Relaxed surfaces of Ba2Rh5B4 (Fmmm)

Miller indices refer to the conventional cell with roughly a = 5.7 Å, b = 10.2 Å, c = 11.7 Å. A slab's termination, or an adsorbate's site, needn't be the most stable one. Unless it was free, the lattice is the bulk crystal's, which may come from another functional.

A (010) slab (16 B, 8 Ba and 20 Rh atoms), relaxed in RPBE:
44
Lattice="6.3651 0 0 1.3001 10.1637 0 0 0 26.3801" pbc="T T F"
Ba 3.036 4.635 8.04
Ba 6.666 9.694 7.993
Rh 2.628 7.667 8.212
B 1.296 6.991 9.614
B 3.861 8.254 9.712
B 6.393 3.195 9.916
B 3.82 1.896 9.979
Rh 7.015 5.104 10.43
Rh 5.756 7.612 10.4
Rh 5.747 1.296 10.528
Rh 1.919 2.541 10.492
Rh 4.484 10.147 10.459
Rh 4.487 3.806 10.555
Rh 3.225 6.33 10.617
Rh 1.932 8.941 10.603
B 5.156 5.761 11.345
B 6.338 9.464 11.327
B 1.305 0.63 11.445
B 2.496 4.453 11.419
Rh 0.06 0.004 13.19
Ba 3.612 1.769 13.192
Ba 6.585 3.313 13.188
Rh 3.772 5.078 13.191
Ba 1.05 6.896 13.178
Ba 4.083 8.35 13.202
B 2.528 4.452 14.936
B 1.337 0.629 14.962
B 6.341 9.484 15.035
B 5.16 5.782 15.053
Rh 5.71 1.276 15.825
Rh 3.201 6.304 15.777
Rh 1.908 8.916 15.763
Rh 1.913 2.541 15.888
Rh 4.451 3.786 15.852
Rh 7.014 5.098 15.921
Rh 5.742 7.634 15.98
Rh 4.483 10.142 15.95
B 6.377 3.186 16.401
B 3.805 1.887 16.464
B 1.272 6.991 16.669
B 3.837 8.254 16.766
Rh 2.504 7.578 18.169
Ba 0.797 0.447 18.34
Ba 4.832 5.552 18.387

A (010) slab with H added as an adsorbate (16 B, 8 Ba, 1 H and 20 Rh atoms), relaxed in RPBE with the first 29 atoms held:
45
Lattice="6.3651 0 0 1.3001 10.1637 0 0 0 26.3801" pbc="T T F"
Ba 6.666 9.694 6.743
Ba 3.036 4.635 6.79
Rh 2.628 7.667 6.962
B 1.296 6.991 8.364
B 3.861 8.254 8.462
B 3.82 1.896 8.729
B 6.393 3.195 8.666
Rh 5.756 7.612 9.15
Rh 1.919 2.541 9.242
Rh 7.015 5.104 9.18
Rh 4.484 10.147 9.209
Rh 5.747 1.296 9.278
Rh 4.487 3.806 9.305
Rh 3.225 6.33 9.367
Rh 1.932 8.941 9.353
B 5.156 5.761 10.095
B 6.338 9.464 10.077
B 1.305 0.63 10.195
B 2.496 4.453 10.169
Rh 0.06 0.004 11.94
Ba 3.612 1.769 11.942
Ba 6.585 3.313 11.938
Rh 3.772 5.078 11.941
Ba 1.05 6.896 11.928
Ba 4.083 8.35 11.952
B 1.337 0.629 13.712
B 2.528 4.452 13.686
B 5.16 5.782 13.803
B 6.341 9.484 13.785
Rh 3.2 6.316 14.524
Rh 1.91 8.904 14.525
Rh 5.715 1.274 14.573
Rh 1.918 2.547 14.643
Rh 4.455 3.795 14.599
Rh 0.653 5.103 14.659
Rh 5.744 7.639 14.72
Rh 4.488 10.151 14.695
B 3.811 1.892 15.225
B 6.379 3.187 15.155
B 1.259 6.987 15.409
B 3.853 8.27 15.516
Rh 2.521 7.619 16.922
Ba 0.881 0.433 17.132
Ba 4.846 5.596 17.193
H 2.959 7.249 18.54
